Relaxed structures from a DFT study of gaseous GaCp; name: (cyclopentadienyl)gallium

They can include metastable forms and fragments. An ion may have rearranged or come apart. Learned potentials proposed many of the starting structures.

The neutral form of GaCp (5 C, 1 Ga and 5 H atoms, singlet), relaxed in ωB97X-D3(BJ):
11
pbc="F F F"
Ga 0.72 -1.232 -1.251
C 0.936 0.778 0.062
C 0.689 -0.283 0.965
C -0.61 -0.782 0.708
C -1.166 -0.029 -0.353
C -0.21 0.935 -0.753
H 1.842 1.364 0.003
H 1.373 -0.649 1.717
H -1.092 -1.597 1.229
H -2.147 -0.167 -0.784
H -0.333 1.662 -1.543

The cation of GaCp (5 C, 1 Ga and 5 H atoms, charge +1, doublet), relaxed in ωB97X-D3(BJ):
11
pbc="F F F"
Ga 0.847 -1.468 -1.486
C 0.949 0.797 0.039
C 0.669 -0.248 0.985
C -0.641 -0.792 0.705
C -1.182 -0.051 -0.318
C -0.179 0.959 -0.738
H 1.846 1.398 0.011
H 1.324 -0.565 1.788
H -1.124 -1.584 1.259
H -2.175 -0.15 -0.737
H -0.334 1.704 -1.508
